Relaxed point defects in Rb2ThZn2S4Se (Cmcm)

Each is one defect in a periodic cell, named by the atoms that it adds and removes. Nearby atoms may have rearranged, and its site needn't be the most stable one. Unless it was free, the lattice is the bulk crystal's, which may come from another functional.

One Se vacancy (Rb12S24Se5Th6Zn12, charge +2), loosely relaxed in r2SCAN:
59
Lattice="-6.1225 -7.3518 0 6.1225 -7.3518 0 0 0 18.6153" pbc="T T T"
S -4.066 -5.568 0.72
S 4.067 -5.567 0.723
S 0.002 -5.608 0.81
Rb -2.046 -3.386 2.322
Rb 2.042 -3.386 2.325
Rb 0 -10.895 2.54
Zn 0 -7.222 2.524
S -2.05 -8.136 2.67
S 2.05 -8.136 2.671
S 0.001 -0.682 2.696
Zn -4.09 -6.752 2.891
Zn 4.092 -6.752 2.892
Se -3.826 -5.182 4.653
Se 3.828 -5.182 4.654
Zn -4.093 -6.753 6.414
Zn 4.093 -6.753 6.416
S -2.048 -8.135 6.632
S 2.055 -8.14 6.633
S 0.002 -0.685 6.61
Rb -0.001 -10.894 6.764
Zn 0.004 -7.226 6.785
Rb -2.044 -3.388 6.979
Rb 2.047 -3.386 6.978
S 0.005 -5.604 8.49
S -4.065 -5.569 8.583
S 4.068 -5.569 8.584
Th 0.001 -14.669 9.328
Th -2.069 -7.341 9.399
Th 2.076 -7.342 9.399
S -4.098 -9.112 10.032
S 0.004 -9.091 10.01
S 4.102 -9.111 10.035
Rb -2.032 -11.229 11.814
Rb 2.039 -11.228 11.816
Rb 0.003 -3.883 11.837
S 0.005 -13.93 11.984
S -2.039 -6.587 12.016
S 2.043 -6.59 12.014
Zn -4.101 -7.879 12.243
Zn 0 -7.897 12.233
Zn 4.109 -7.875 12.244
Se -4.077 -9.494 13.957
Se 0.002 -9.502 13.958
Se 4.082 -9.491 13.957
Zn -4.105 -7.877 15.669
Zn 0.001 -7.894 15.68
Zn 4.107 -7.875 15.67
S 0.001 -13.927 15.931
S -2.041 -6.589 15.906
S 2.043 -6.588 15.903
Rb -2.034 -11.227 16.105
Rb 2.039 -11.226 16.106
Rb 0.002 -3.88 16.085
S -4.096 -9.106 17.883
S -0.002 -9.08 17.908
S 4.1 -9.107 17.882
Th -2.077 -7.336 18.521
Th 2.079 -7.338 18.52
Th 0 -14.667 18.59

One Se vacancy (Rb12S24Se5Th6Zn12), loosely relaxed in r2SCAN:
59
Lattice="-6.1225 -7.3518 0 6.1225 -7.3518 0 0 0 18.6153" pbc="T T T"
Th 0.001 -14.681 0.018
Th -2.027 -7.359 0.109
Th 2.029 -7.358 0.111
S -4.078 -5.579 0.758
S 4.078 -5.577 0.759
S 0.002 -5.692 1.092
Rb -2.025 -3.442 2.41
Rb 2.019 -3.444 2.428
Rb 0.002 -10.829 2.533
S -2.124 -8.198 2.727
S 2.127 -8.195 2.721
S 0.001 -0.742 2.704
Zn -4.072 -6.841 2.937
Zn 4.076 -6.84 2.936
Zn 0 -6.915 3.421
Se -3.943 -5.2 4.655
Se 3.953 -5.199 4.654
Zn -0.001 -6.92 5.883
Zn -4.071 -6.842 6.372
Zn 4.077 -6.837 6.374
S -2.125 -8.2 6.584
S 2.128 -8.193 6.584
S 0.001 -0.741 6.605
Rb 0.002 -10.829 6.776
Rb -2.025 -3.441 6.899
Rb 2.02 -3.445 6.879
S 0 -5.685 8.22
S -4.075 -5.58 8.551
S 4.081 -5.576 8.551
Th -2.02 -7.359 9.196
Th 2.026 -7.352 9.198
Th 0.001 -14.68 9.291
S -4.08 -9.103 10.005
S 0.005 -9.12 9.982
S 4.083 -9.101 10.009
Rb -2.033 -11.214 11.782
Rb 2.041 -11.216 11.783
Rb 0.003 -3.835 11.802
S -2.013 -6.558 11.882
S 2.019 -6.554 11.885
S 0.003 -13.925 11.951
Zn 0.005 -7.862 12.178
Zn -4.047 -7.848 12.178
Zn 4.052 -7.846 12.181
Se -4.058 -9.416 13.962
Se 0.003 -9.429 13.962
Se 4.063 -9.416 13.962
Zn 0.002 -7.863 15.748
Zn -4.048 -7.848 15.745
Zn 4.05 -7.847 15.744
S 0.001 -13.926 15.971
S -2.014 -6.556 16.039
S 2.017 -6.556 16.042
Rb -2.034 -11.216 16.141
Rb 2.04 -11.217 16.141
Rb 0.001 -3.835 16.12
S -4.084 -9.107 17.916
S 0.004 -9.12 17.944
S 4.082 -9.103 17.915

One Se vacancy (Rb12S24Se5Th6Zn12, charge +1, atomic moments summing to 0.4 μB), loosely relaxed in r2SCAN:
59
Lattice="-6.1225 -7.3518 0 6.1225 -7.3518 0 0 0 18.6153" pbc="T T T"
Th 0 -14.677 0
Th -2.036 -7.351 0.029
Th 2.039 -7.35 0.029
S -4.067 -5.576 0.738
S 4.069 -5.574 0.74
S 0.001 -5.654 1.002
Rb -2.039 -3.407 2.381
Rb 2.036 -3.407 2.39
Rb 0 -10.859 2.523
S -2.066 -8.152 2.723
S 2.068 -8.152 2.723
S 0.001 -0.711 2.698
Zn -4.077 -6.798 2.91
Zn 4.078 -6.797 2.91
Zn 0.001 -7.044 3.054
Se -3.901 -5.188 4.651
Se 3.907 -5.188 4.651
Zn 0.002 -7.045 6.249
Zn -4.076 -6.798 6.391
Zn 4.078 -6.797 6.392
S -2.066 -8.153 6.579
S 2.069 -8.153 6.579
S 0.001 -0.711 6.604
Rb 0.001 -10.858 6.78
Rb -2.038 -3.407 6.922
Rb 2.037 -3.407 6.913
S 0.003 -5.653 8.3
S -4.067 -5.577 8.564
S 4.071 -5.576 8.562
Th 0 -14.679 9.303
Th -2.033 -7.352 9.274
Th 2.039 -7.351 9.274
S -4.081 -9.11 10.003
S 0.003 -9.117 9.995
S 4.083 -9.11 10.004
Rb -2.035 -11.229 11.796
Rb 2.041 -11.229 11.797
Rb 0.003 -3.857 11.812
S -2.023 -6.579 11.927
S 2.028 -6.579 11.927
S 0.003 -13.939 11.959
Zn -4.069 -7.871 12.201
Zn 0.002 -7.887 12.2
Zn 4.075 -7.87 12.201
Se -4.065 -9.454 13.96
Se 0.002 -9.468 13.959
Se 4.069 -9.453 13.96
Zn -4.07 -7.871 15.719
Zn 0.002 -7.888 15.719
Zn 4.074 -7.869 15.719
S 0.002 -13.938 15.959
S -2.024 -6.579 15.992
S 2.027 -6.578 15.991
Rb -2.035 -11.228 16.122
Rb 2.04 -11.228 16.122
Rb 0.002 -3.856 16.107
S -4.081 -9.11 17.917
S 0.001 -9.115 17.924
S 4.082 -9.109 17.915
